Relaxed structures: Cmce KO(110) on Pnma PrScO3(001)

3 cells of KO(110) on 2 of PrScO3(001), with [1-1-2] along [010]; the film is strained by +3.1% and −2.1% in the plane and −0.4% along its normal. The learned potential PET-MAD placed the film on the substrate, for up to three pairs of terminations. DFT then relaxed up to 6 Å on each side of the interface, with the rest of the substrate held and the rest of the film rigid, and the same atoms of each slab alone.

The interface (48 K, 132 O, 28 Pr and 28 Sc atoms), relaxed in r2SCAN+rVV10:
236
Lattice="0 8.0379 0 -11.6091 0 0 0 0 51.2" pbc="T T F"
O -9.571 0.124 6.725
O -3.767 0.124 6.725
O -9.573 3.898 6.723
O -3.769 3.898 6.723
O -11.511 6.031 7.158
O -5.707 6.031 7.158
Pr -8.816 6.033 7.449
Pr -3.011 6.033 7.449
Pr -8.53 2.016 7.549
Pr -2.725 2.016 7.549
Sc -11.396 4.066 7.62
Sc -5.592 4.066 7.62
Sc -11.396 7.996 7.621
Sc -5.591 7.996 7.621
O -6.06 2.012 7.747
O -0.255 2.012 7.747
O -7.477 4.41 8.729
O -1.672 4.41 8.729
O -7.474 7.643 8.732
O -1.669 7.643 8.732
O -10.484 4.326 9.365
O -4.68 4.326 9.365
O -10.483 7.727 9.363
O -4.678 7.727 9.363
O -8.919 2.011 9.844
O -3.115 2.011 9.844
Pr -6.094 6.028 10.303
Pr -0.29 6.028 10.303
Sc -8.681 4.026 10.402
Sc -2.877 4.026 10.402
Sc -8.681 8.033 10.401
Sc -2.877 8.033 10.401
Pr -11.334 2.011 10.453
Pr -5.529 2.011 10.453
O -8.505 6.03 10.956
O -2.7 6.03 10.956
O -6.978 0.45 11.552
O -1.174 0.45 11.552
O -6.979 3.569 11.552
O -1.175 3.569 11.552
O -9.873 0.442 12.1
O -4.069 0.442 12.1
O -9.873 3.577 12.1
O -4.069 3.577 12.1
O -11.396 6.028 12.637
O -5.592 6.028 12.637
Pr -8.394 2.01 13.142
Pr -2.59 2.01 13.142
Sc -5.805 0 13.221
Sc 0 0 13.221
Sc -5.805 4.019 13.221
Sc 0 4.019 13.221
Pr -9.019 6.028 13.299
Pr -3.215 6.028 13.299
O -6.018 2.01 13.804
O -0.213 2.01 13.804
O -7.54 4.461 14.342
O -1.736 4.461 14.342
O -7.54 7.596 14.342
O -1.736 7.596 14.342
O -10.443 4.461 14.904
O -4.638 4.461 14.904
O -10.443 7.596 14.904
O -4.638 7.596 14.904
O -8.92 2.01 15.441
O -3.115 2.01 15.441
Pr -6.117 6.028 15.946
Pr -0.312 6.028 15.946
Sc -8.707 0 16.025
Sc -2.902 0 16.025
Sc -8.707 4.019 16.025
Sc -2.902 4.019 16.025
Pr -11.297 2.01 16.104
Pr -5.492 2.01 16.104
O -8.494 6.028 16.608
O -2.689 6.028 16.608
O -6.971 0.442 17.146
O -1.167 0.442 17.146
O -6.971 3.577 17.146
O -1.167 3.577 17.146
O -9.873 0.442 17.708
O -4.069 0.442 17.708
O -9.873 3.577 17.708
O -4.069 3.577 17.708
O -11.396 6.028 18.246
O -5.592 6.028 18.246
Sc -5.805 0 18.829
Sc 0 0 18.829
Pr -8.394 2.01 18.751
Pr -2.59 2.01 18.751
Sc -5.805 4.019 18.829
Sc 0 4.019 18.829
Pr -9.019 6.028 18.908
Pr -3.215 6.028 18.908
O -6.018 2.01 19.413
O -0.213 2.01 19.413
O -7.54 4.461 19.95
O -1.736 4.461 19.95
O -7.54 7.596 19.95
O -1.736 7.596 19.95
O -10.413 4.457 20.476
O -4.628 4.473 20.516
O -10.405 7.573 20.465
O -4.657 7.642 20.537
O -8.908 2 21.091
O -3.112 2.013 21.07
Pr -0.344 6.034 21.504
Sc -8.725 4.022 21.579
Pr -6.091 6.046 21.567
Sc -8.737 8.009 21.618
Sc -2.909 0.036 21.669
Pr -11.286 2.039 21.723
Sc -2.91 3.995 21.667
Pr -5.455 1.908 21.76
O -8.46 6.005 22.16
O -2.743 6.039 22.18
O -1.081 0.304 22.568
O -1.031 3.781 22.554
O -6.962 3.539 22.687
O -6.995 0.379 22.793
O -9.934 0.452 23.28
O -9.848 3.649 23.339
O -4.072 0.347 23.413
O -4.075 3.586 23.385
O -11.32 6.088 23.871
O -5.682 5.976 24.001
Pr -8.363 1.964 24.23
Sc -0.189 0.046 24.273
Sc -5.934 3.938 24.316
Sc -0.158 4.108 24.312
Pr -8.943 5.874 24.431
Pr -3.228 6.165 24.411
Sc -5.998 7.989 24.64
O -0.211 2.063 24.804
O -5.894 1.961 24.902
Pr -2.733 2.137 24.938
O -1.938 4.381 25.195
O -7.661 4.087 25.422
O -1.859 7.805 25.399
O -7.942 7.818 25.468
O -10.572 5.278 26.315
O -5.074 7.133 26.447
K -11.032 2.729 27.145
O -3.415 2.592 27.209
K -7.054 5.742 27.282
K -5.974 2.291 27.437
K -9.83 7.572 27.432
K -1.412 5.11 27.528
K -3.044 0.086 27.615
O -1.985 2.417 27.599
O -10.102 5.029 27.723
O -5.557 7.766 27.726
O -9.773 1.409 29.258
K -8.56 3.661 29.308
O -6.015 4.103 29.38
K -4.502 6.112 29.41
K -0.726 0.961 29.488
O -1.924 6.76 29.521
K -3.467 3.044 29.856
O -9.904 0.13 30.038
K -7.2 0.384 29.966
O -6.212 2.812 30.118
K -11.136 5.789 30.146
O -2.129 5.438 30.186
O -1.598 1.902 31.665
K -10.5 2.259 31.703
O -9.32 4.593 31.681
K -6.696 4.926 31.735
O -5.463 7.253 31.663
K -2.842 7.62 31.771
K -5.453 1.764 32.52
O -2.787 2.13 32.549
K -1.583 4.443 32.52
O -10.526 4.809 32.549
K -9.323 7.123 32.52
O -6.656 7.489 32.549
K -0.942 0.877 34.049
O -9.939 1.221 34.037
K -8.682 3.556 34.049
O -6.07 3.9 34.037
K -4.812 6.235 34.049
O -2.2 6.579 34.037
O -10.085 0.005 34.92
K -7.471 0.355 34.907
O -6.215 2.684 34.92
K -3.602 3.034 34.907
O -2.345 5.364 34.92
K -11.341 5.713 34.907
O -1.761 1.782 36.409
K -10.696 2.142 36.439
O -9.501 4.461 36.409
K -6.827 4.821 36.439
O -5.631 7.14 36.409
K -2.957 7.5 36.439
K -5.594 1.667 37.297
O -2.928 2.033 37.325
K -1.725 4.346 37.297
O -10.667 4.712 37.325
K -9.464 7.025 37.297
O -6.798 7.391 37.325
K -1.083 0.779 38.826
O -10.081 1.123 38.813
K -8.823 3.458 38.826
O -6.211 3.802 38.813
K -4.953 6.138 38.826
O -2.341 6.482 38.813
K -7.612 0.257 39.684
O -6.356 2.587 39.697
K -3.743 2.936 39.684
O -2.486 5.266 39.697
K -11.482 5.616 39.684
O -10.226 7.945 39.697
K -10.815 2.074 41.199
K -6.945 4.753 41.199
K -3.075 7.432 41.199
O -1.853 1.713 41.26
O -9.592 4.392 41.26
O -5.722 7.071 41.26
K -5.718 1.58 42.013
K -1.848 4.259 42.013
K -9.587 6.938 42.013
O -3.059 1.92 42.147
O -10.798 4.599 42.147
O -6.929 7.278 42.147
O -10.15 1.044 43.511
O -6.281 3.723 43.511
O -2.411 6.402 43.511
K -1.123 0.741 43.638
K -8.862 3.42 43.638
K -4.992 6.099 43.638
O -6.518 2.462 44.297
O -2.648 5.142 44.297
O -10.387 7.821 44.297
K -7.887 0.332 44.46
K -4.018 3.011 44.46
K -0.148 5.691 44.46

The strained slab of Cmce KO(110) alone (48 K and 48 O atoms), relaxed in r2SCAN+rVV10:
96
Lattice="0 8.0379 0 -11.6091 0 0 0 0 30.72" pbc="T T F"
K -10.525 2.532 6.558
K -6.655 5.21 6.559
K -2.786 7.89 6.558
O -1.4 1.991 6.759
O -9.139 4.67 6.759
O -5.269 7.35 6.759
K -5.367 1.811 7.427
K -1.497 4.49 7.428
K -9.237 7.169 7.427
O -2.672 2.178 7.542
O -10.412 4.857 7.542
O -6.542 7.536 7.542
O -9.774 1.303 8.901
O -5.904 3.982 8.901
O -2.034 6.662 8.901
K -0.797 0.965 9.035
K -8.536 3.644 9.035
K -4.667 6.324 9.035
O -9.975 0.101 9.785
K -7.346 0.442 9.845
O -6.105 2.781 9.785
K -3.476 3.122 9.846
O -2.235 5.46 9.785
K -11.215 5.801 9.846
K -10.533 2.258 11.332
K -6.664 4.937 11.332
K -2.794 7.616 11.332
O -1.571 1.922 11.377
O -9.311 4.601 11.377
O -5.441 7.28 11.377
K -5.447 1.768 12.213
O -2.781 2.134 12.241
K -1.578 4.447 12.213
O -10.52 4.814 12.241
K -9.317 7.127 12.213
O -6.65 7.493 12.241
K -0.936 0.881 13.741
O -9.933 1.225 13.729
K -8.676 3.56 13.741
O -6.064 3.904 13.729
K -4.806 6.239 13.741
O -2.194 6.583 13.729
O -10.079 0.009 14.613
K -7.465 0.359 14.6
O -6.209 2.688 14.613
K -3.596 3.038 14.6
O -2.339 5.368 14.613
K -11.335 5.718 14.6
O -1.755 1.786 16.102
K -10.69 2.146 16.131
O -9.495 4.465 16.102
K -6.821 4.825 16.131
O -5.625 7.144 16.102
K -2.951 7.505 16.131
K -5.588 1.671 16.989
O -2.922 2.037 17.018
K -1.719 4.35 16.989
O -10.661 4.716 17.018
K -9.458 7.029 16.989
O -6.792 7.395 17.018
K -1.077 0.783 18.518
O -10.075 1.127 18.506
K -8.817 3.462 18.518
O -6.205 3.807 18.506
K -4.947 6.142 18.518
O -2.335 6.486 18.506
K -7.606 0.261 19.376
O -6.35 2.591 19.389
K -3.737 2.941 19.376
O -2.48 5.27 19.389
K -11.476 5.62 19.376
O -10.22 7.95 19.389
K -10.809 2.078 20.891
K -6.939 4.757 20.891
K -3.069 7.436 20.891
O -1.847 1.717 20.952
O -9.586 4.396 20.952
O -5.716 7.075 20.952
K -5.712 1.584 21.705
K -1.842 4.263 21.705
K -9.581 6.942 21.705
O -3.053 1.924 21.839
O -10.792 4.603 21.839
O -6.923 7.282 21.839
O -10.144 1.048 23.203
O -6.275 3.727 23.203
O -2.405 6.407 23.203
K -1.117 0.745 23.33
K -8.856 3.424 23.33
K -4.986 6.103 23.33
O -6.511 2.467 23.989
O -2.642 5.146 23.989
O -10.381 7.825 23.989
K -7.881 0.336 24.152
K -4.011 3.015 24.152
K -0.142 5.695 24.152
